Relaxed structures: Fm-3m Ir(100) on Pnma NiGe(011)

10 cells of Ir(100) on 2 of NiGe(011), with [011] along [100]; the film is strained by −0.9% and −1.9% in the plane and +1.1% along its normal. The learned potential PET-MAD placed the film on the substrate, for up to three pairs of terminations. DFT then relaxed up to 6 Å on each side of the interface, with the rest of the substrate held and the rest of the film rigid, and the same atoms of each slab alone.

The interface (Ge32Ir70Ni32), relaxed in r2SCAN+rVV10:
134
Lattice="5.3152 0 0 0 13.4327 0 0 0 38.4" pbc="T T F"
Ge 0.947 3.306 7.258
Ge 1.712 6.663 7.257
Ge 0.947 10.022 7.258
Ge 1.712 13.38 7.257
Ni 2.632 1.951 8.105
Ni 0.027 5.309 8.104
Ni 2.632 8.667 8.105
Ni 0.027 12.026 8.104
Ni 0.077 1.305 8.321
Ni 2.583 4.663 8.321
Ni 0.077 8.021 8.321
Ni 2.583 11.38 8.321
Ge 4.309 3.295 9.028
Ge 3.667 6.652 9.026
Ge 4.309 10.011 9.028
Ge 3.667 13.368 9.026
Ge 1.609 1.514 10.134
Ge 1.048 4.875 10.133
Ge 1.609 8.231 10.134
Ge 1.048 11.591 10.133
Ni 5.257 0.111 10.899
Ni 2.716 3.469 10.898
Ni 5.257 6.827 10.899
Ni 2.716 10.185 10.898
Ni 0.016 2.932 11.225
Ni 2.644 6.29 11.227
Ni 0.016 9.649 11.225
Ni 2.644 13.007 11.227
Ge 3.684 1.528 12.053
Ge 4.29 4.886 12.054
Ge 3.684 8.245 12.053
Ge 4.29 11.603 12.054
Ge 1.669 3.217 13.039
Ge 1.028 6.555 13.033
Ge 1.635 9.901 13.025
Ge 1.02 13.291 13.022
Ni 5.297 1.829 13.824
Ni 2.676 11.883 13.811
Ni 2.699 5.17 13.898
Ni 5.284 8.512 13.854
Ni 0.05 4.624 14.137
Ni 2.617 1.281 14.189
Ni 2.636 7.944 14.164
Ni 0.022 11.31 14.158
Ge 4.28 13.3 14.945
Ge 3.656 9.925 15.005
Ge 3.783 3.214 15.066
Ge 4.302 6.564 15.097
Ge 0.976 1.575 16.017
Ge 1.564 4.903 16.049
Ge 1.014 8.267 15.995
Ge 1.663 11.604 15.953
Ni 2.65 0.122 16.744
Ni 5.266 10.291 16.758
Ni 2.684 6.919 16.873
Ni 0.058 12.986 16.946
Ni 2.646 2.879 17.036
Ni 2.518 9.696 17.092
Ni 0.085 3.451 17.192
Ni 0.11 6.373 17.245
Ge 3.655 4.913 17.691
Ge 4.278 8.452 17.808
Ge 4.179 1.349 17.942
Ge 3.737 11.68 17.924
Ir 0.009 5.048 19.634
Ir 2.626 7.722 19.62
Ir 5.311 10.395 19.578
Ir 0.002 13.125 19.616
Ir 2.611 13.146 19.593
Ir 0.035 2.427 19.716
Ir 2.627 2.405 19.678
Ir 0.032 7.68 19.741
Ir 2.602 10.396 19.668
Ir 2.614 5.059 19.787
Ir 3.971 1.02 21.531
Ir 3.97 9.085 21.529
Ir 1.313 11.767 21.525
Ir 3.973 11.771 21.506
Ir 1.311 1.028 21.556
Ir 1.312 3.718 21.617
Ir 3.973 3.711 21.574
Ir 1.316 6.393 21.614
Ir 3.974 6.399 21.568
Ir 1.312 9.072 21.563
Ir 2.643 2.357 23.506
Ir 5.294 2.357 23.511
Ir 2.654 5.053 23.533
Ir 5.299 5.056 23.514
Ir 2.646 7.745 23.501
Ir 5.294 7.75 23.519
Ir 2.646 10.433 23.492
Ir 5.299 10.431 23.479
Ir 2.646 13.103 23.483
Ir 5.301 13.111 23.489
Ir 1.314 1.024 25.44
Ir 3.972 1.024 25.44
Ir 1.314 3.711 25.44
Ir 3.972 3.711 25.44
Ir 1.314 6.398 25.44
Ir 3.972 6.398 25.44
Ir 1.314 9.084 25.44
Ir 3.972 9.084 25.44
Ir 1.314 11.771 25.44
Ir 3.972 11.771 25.44
Ir 2.644 2.366 27.389
Ir 5.301 2.366 27.389
Ir 2.644 5.053 27.389
Ir 5.301 5.053 27.389
Ir 2.644 7.739 27.389
Ir 5.301 7.739 27.389
Ir 2.644 10.426 27.389
Ir 5.301 10.426 27.389
Ir 2.644 13.112 27.389
Ir 5.301 13.112 27.389
Ir 1.317 1.021 29.333
Ir 3.975 1.021 29.333
Ir 1.317 3.707 29.333
Ir 3.975 3.707 29.333
Ir 1.317 6.394 29.333
Ir 3.975 6.394 29.333
Ir 1.317 9.08 29.333
Ir 3.975 9.08 29.333
Ir 1.317 11.767 29.333
Ir 3.975 11.767 29.333
Ir 2.648 2.362 31.188
Ir 5.306 2.362 31.188
Ir 2.648 5.048 31.188
Ir 5.306 5.048 31.188
Ir 2.648 7.735 31.188
Ir 5.306 7.735 31.188
Ir 2.648 10.421 31.188
Ir 5.306 10.421 31.188
Ir 2.648 13.108 31.188
Ir 5.306 13.108 31.188

The strained slab of Fm-3m Ir(100) alone (Ir70), relaxed in r2SCAN+rVV10:
70
Lattice="5.3152 0 0 0 13.4327 0 0 0 25.6" pbc="T T F"
Ir 2.637 2.383 7.071
Ir 5.294 2.383 7.071
Ir 2.637 5.069 7.071
Ir 5.294 5.069 7.071
Ir 2.637 7.756 7.071
Ir 5.294 7.756 7.071
Ir 2.637 10.442 7.071
Ir 5.294 10.442 7.071
Ir 2.637 13.129 7.071
Ir 5.294 13.129 7.071
Ir 1.308 1.039 8.914
Ir 3.966 1.039 8.914
Ir 1.308 3.726 8.914
Ir 3.966 3.726 8.914
Ir 1.308 6.412 8.914
Ir 3.966 6.412 8.914
Ir 1.308 9.099 8.914
Ir 3.966 9.099 8.914
Ir 1.308 11.785 8.914
Ir 3.966 11.785 8.914
Ir 2.637 2.382 10.866
Ir 5.295 2.382 10.866
Ir 2.637 5.069 10.866
Ir 5.295 5.069 10.866
Ir 2.637 7.756 10.866
Ir 5.295 7.756 10.866
Ir 2.637 10.442 10.866
Ir 5.295 10.442 10.866
Ir 2.637 13.129 10.866
Ir 5.295 13.129 10.866
Ir 1.308 1.04 12.8
Ir 3.965 1.04 12.8
Ir 1.308 3.726 12.8
Ir 3.965 3.726 12.8
Ir 1.308 6.413 12.8
Ir 3.965 6.413 12.8
Ir 1.308 9.099 12.8
Ir 3.965 9.099 12.8
Ir 1.308 11.786 12.8
Ir 3.965 11.786 12.8
Ir 2.638 2.381 14.75
Ir 5.295 2.381 14.75
Ir 2.638 5.068 14.75
Ir 5.295 5.068 14.75
Ir 2.638 7.754 14.75
Ir 5.295 7.754 14.75
Ir 2.638 10.441 14.75
Ir 5.295 10.441 14.75
Ir 2.638 13.128 14.75
Ir 5.295 13.128 14.75
Ir 1.311 1.036 16.693
Ir 3.968 1.036 16.693
Ir 1.311 3.722 16.693
Ir 3.968 3.722 16.693
Ir 1.311 6.409 16.693
Ir 3.968 6.409 16.693
Ir 1.311 9.095 16.693
Ir 3.968 9.095 16.693
Ir 1.311 11.782 16.693
Ir 3.968 11.782 16.693
Ir 2.642 2.377 18.548
Ir 5.3 2.377 18.548
Ir 2.642 5.064 18.548
Ir 5.3 5.064 18.548
Ir 2.642 7.75 18.548
Ir 5.3 7.75 18.548
Ir 2.642 10.437 18.548
Ir 5.3 10.437 18.548
Ir 2.642 13.123 18.548
Ir 5.3 13.123 18.548
